Relaxed point defects in CdZn3Sn4N8 (P-4)

Each is one defect in a periodic cell, named by the atoms that it adds and removes. Nearby atoms may have rearranged, and its site needn't be the most stable one. Unless it was free, the lattice is the bulk crystal's, which may come from another functional.

Sn in place of one Cd atom (Cd3N32Sn17Zn12, charge +2), loosely relaxed in r2SCAN:
64
Lattice="-9.6409 0 0 0 -9.6409 0 -4.8205 -4.8205 9.635" pbc="T T T"
Sn -2.424 -7.215 0.028
Sn -7.213 -2.427 0.029
N -8.436 -8.454 1.211
N -1.196 -1.186 1.203
N -3.556 -8.365 1.305
N -6.107 -6.127 1.305
N -1.258 -6.104 1.307
N -8.381 -3.537 1.307
N -3.53 -3.519 1.302
N -6.08 -1.281 1.31
Sn -7.215 -9.669 2.483
Sn -2.418 -9.614 2.479
Zn -9.663 -7.213 2.487
Zn -4.819 -7.229 2.467
Sn -7.236 -4.827 2.462
Sn -2.401 -4.816 2.461
Zn -9.616 -2.425 2.485
Zn -4.81 -2.414 2.468
N -8.448 -10.85 3.643
N -3.603 -10.849 3.632
N -10.828 -8.432 3.64
N -6.03 -8.429 3.632
N -8.446 -6.046 3.632
N -3.616 -6.029 3.626
N -10.831 -3.596 3.628
N -6.019 -3.612 3.622
Sn -9.639 -9.641 4.831
Sn -4.818 -9.641 4.813
Zn -7.239 -7.234 4.82
Zn -2.407 -7.219 4.807
Sn -9.639 -4.821 4.813
Sn -4.818 -4.82 4.794
Zn -12.037 -2.41 4.816
Zn -7.225 -2.423 4.807
N -6.027 -10.854 5.996
N -10.849 -10.841 6.001
N -8.431 -8.442 6.005
N -3.606 -8.429 5.997
N -10.865 -6.009 5.999
N -6.026 -6.01 5.985
N -8.415 -3.63 5.997
N -3.612 -3.63 5.986
Sn -4.791 -12.041 7.15
Sn -4.844 -7.243 7.145
Zn -12.034 -4.793 7.141
Zn -7.244 -4.848 7.141
Sn -9.634 -12.058 7.163
Zn -12.047 -9.641 7.157
Zn -7.231 -9.649 7.157
Sn -9.645 -7.223 7.164
N -10.925 -13.195 8.32
N -13.184 -10.903 8.323
N -8.336 -10.931 8.325
N -6.101 -8.373 8.318
N -10.947 -8.349 8.322
N -8.357 -6.081 8.322
N -6.011 -13.26 8.421
N -13.271 -6.023 8.423
Sn -14.457 -14.456 9.629
Sn -12.038 -12.035 9.602
Cd -9.641 -9.64 9.625
Cd -4.822 -9.638 9.628
Sn -7.245 -7.246 9.601
Cd -9.643 -4.819 9.625

Sn in place of one Zn atom (Cd4N32Sn17Zn11, charge +2), loosely relaxed in r2SCAN:
64
Lattice="-9.6409 0 0 0 -9.6409 0 -4.8205 -4.8205 9.635" pbc="T T T"
Sn -7.232 -7.231 0.002
N -8.37 -8.354 1.32
N -3.557 -8.359 1.303
N -6.094 -6.111 1.323
N -1.265 -6.106 1.303
N -8.39 -3.531 1.297
N -3.556 -3.54 1.298
N -6.074 -1.298 1.304
N -1.27 -1.285 1.299
Sn -7.256 -9.692 2.421
Sn -2.412 -9.644 2.446
Zn -9.679 -7.254 2.429
Zn -4.779 -7.208 2.431
Sn -7.208 -4.773 2.421
Sn -2.41 -4.821 2.444
Zn -9.655 -2.411 2.453
Zn -4.806 -2.417 2.459
N -8.441 -10.863 3.645
N -3.615 -10.856 3.629
N -6.021 -8.455 3.64
N -10.843 -8.431 3.633
N -8.442 -6.005 3.642
N -3.618 -6.029 3.638
N -10.848 -3.608 3.625
N -6.026 -3.603 3.646
Sn -9.685 -9.684 4.788
Sn -4.781 -9.686 4.84
Sn -7.231 -7.231 4.814
Zn -2.408 -7.231 4.803
Sn -9.683 -4.778 4.84
Sn -4.78 -4.782 4.791
Zn -7.234 -2.415 4.828
Zn -2.409 -2.414 4.816
N -10.852 -10.847 6.003
N -6.031 -10.845 5.996
N -8.455 -8.441 5.989
N -3.6 -8.443 5.986
N -10.862 -6.02 5.987
N -6.007 -6.026 5.993
N -8.434 -3.624 5.999
N -3.609 -3.62 6.006
Sn -9.642 -12.052 7.186
Sn -4.82 -12.055 7.185
Zn -12.052 -9.66 7.17
Zn -7.212 -9.683 7.197
Sn -4.77 -7.259 7.21
Sn -9.692 -7.207 7.208
Zn -12.048 -4.808 7.175
Zn -7.256 -4.792 7.199
N -10.927 -13.19 8.333
N -6.111 -13.197 8.324
N -13.179 -10.912 8.331
N -8.358 -10.908 8.329
N -10.938 -8.386 8.328
N -6.115 -8.366 8.307
N -13.168 -6.076 8.332
N -8.356 -6.098 8.313
Cd -4.827 -14.456 9.633
Sn -7.232 -12.054 9.633
Cd -9.641 -9.647 9.633
Cd -4.831 -9.644 9.62
Sn -12.052 -7.232 9.634
Sn -7.232 -7.233 9.631
Cd -9.639 -4.818 9.625

Zn in place of one Sn atom (Cd8N64Sn31Zn25, charge -2), relaxed in r2SCAN:
128
Lattice="0 9.6409 -9.635 9.6409 0 -9.635 -9.6409 0 -9.635" pbc="T T T"
Zn 0.008 7.247 -26.434
Sn -2.403 9.639 -26.444
N 1.213 8.439 -25.263
Sn 0.002 9.634 -24.094
N 1.21 6.026 -22.92
N -1.21 8.445 -22.903
N 3.616 8.44 -22.907
Sn 0 7.223 -21.732
Zn 2.409 9.633 -21.741
N 1.337 3.536 -20.579
N -1.275 6.082 -20.565
N 3.537 6.097 -20.583
N -3.546 8.379 -20.565
N 1.286 8.364 -20.573
N 6.112 8.37 -20.579
Cd 0.062 0.062 -19.259
Sn -2.389 2.406 -19.275
Zn 2.41 2.41 -19.261
Cd 0.066 4.756 -19.293
Cd 4.757 4.758 -19.258
Sn -2.411 7.231 -19.276
Sn 2.407 7.21 -19.262
Sn 7.231 7.23 -19.262
Sn -7.227 7.251 -19.262
Cd -0.003 9.638 -19.277
Cd 4.824 9.638 -19.273
N 1.272 1.325 -17.962
N -1.269 3.538 -17.958
N 3.547 3.495 -17.961
N -3.554 6.109 -17.962
N 6.082 6.096 -17.974
N -1.267 8.352 -17.962
N 3.552 8.356 -17.965
N 8.38 8.365 -17.974
N 1.266 6.098 -17.949
N -6.087 8.363 -17.949
Sn 2.386 0.059 -16.845
Zn -4.812 2.409 -16.802
Zn 0.031 2.388 -16.826
Zn 4.789 2.432 -16.826
Sn -7.232 4.826 -16.807
Sn -2.407 4.82 -16.817
Sn 2.433 4.761 -16.844
Sn 7.224 4.822 -16.809
Zn -4.824 7.241 -16.804
Zn 0.004 7.221 -16.804
Zn 4.812 7.214 -16.799
Sn 2.412 9.635 -16.806
N -1.21 1.208 -15.618
N 3.624 1.209 -15.618
N -3.617 3.616 -15.634
N 1.195 3.611 -15.618
N 6.03 3.612 -15.618
N -6.015 6.028 -15.631
N -1.204 6.028 -15.628
N 3.607 6.022 -15.628
N 8.444 6.03 -15.634
N -3.617 8.433 -15.628
N 1.195 8.433 -15.631
N 6.018 8.431 -15.634
Sn 4.813 0.001 -14.459
Zn 2.41 2.41 -14.457
Sn -4.82 4.813 -14.45
Sn 0.008 4.82 -14.459
Sn 4.818 4.826 -14.459
Zn -7.231 7.238 -14.461
Zn -2.41 7.231 -14.455
Zn 2.41 7.224 -14.46
Zn 7.231 7.23 -14.452
Sn -4.815 0.003 -14.446
Zn -7.231 2.41 -14.449
Zn -2.419 2.411 -14.446
Sn 9.636 4.817 -14.446
N -3.621 1.213 -13.274
N 1.205 1.195 -13.269
N 6.028 1.192 -13.275
N -6.028 3.628 -13.289
N -1.207 3.627 -13.275
N 3.615 3.624 -13.269
N 8.442 3.607 -13.274
N -3.613 6.023 -13.278
N 1.204 6.021 -13.272
N 6.03 6.016 -13.268
N -1.207 8.437 -13.279
N 3.611 8.435 -13.285
Zn -7.211 0.032 -12.081
Zn -2.427 0.008 -12.106
Sn -9.58 2.431 -12.061
Sn -4.882 2.389 -12.061
Sn -0.007 2.409 -12.1
Sn 4.827 2.411 -12.1
Zn -7.25 4.788 -12.081
Zn -2.421 4.816 -12.105
Zn 2.412 4.827 -12.106
Zn 7.247 4.811 -12.107
Sn -4.821 7.228 -12.092
Sn 0.001 7.233 -12.092
Sn 4.821 7.238 -12.097
N 8.36 1.269 -10.957
N -3.54 3.551 -10.957
N -6.158 1.284 -10.945
N -1.287 1.273 -10.939
N 3.536 1.272 -10.944
N 1.285 3.548 -10.943
N 6.107 3.547 -10.939
N -1.291 6.091 -10.944
N 3.534 6.097 -10.938
N 1.283 8.365 -10.948
Cd -4.888 0.065 -9.659
Sn -2.432 2.415 -9.64
Sn 2.41 2.41 -9.633
Cd -0.004 4.824 -9.639
Cd 4.823 4.824 -9.642
N -3.552 1.283 -8.324
N 1.268 1.282 -8.327
N 6.094 1.283 -8.332
N -1.273 3.537 -8.333
N 3.552 3.537 -8.327
N 1.268 6.105 -8.33
Sn -2.414 0.001 -7.182
Zn -0.007 2.411 -7.167
N -1.204 1.204 -6
N 3.624 1.206 -6
N 1.197 3.614 -6.001
Sn -0.001 0.007 -4.815
Zn -2.402 2.41 -4.811
N 1.208 1.191 -3.654
Zn -2.4 0.003 -2.471
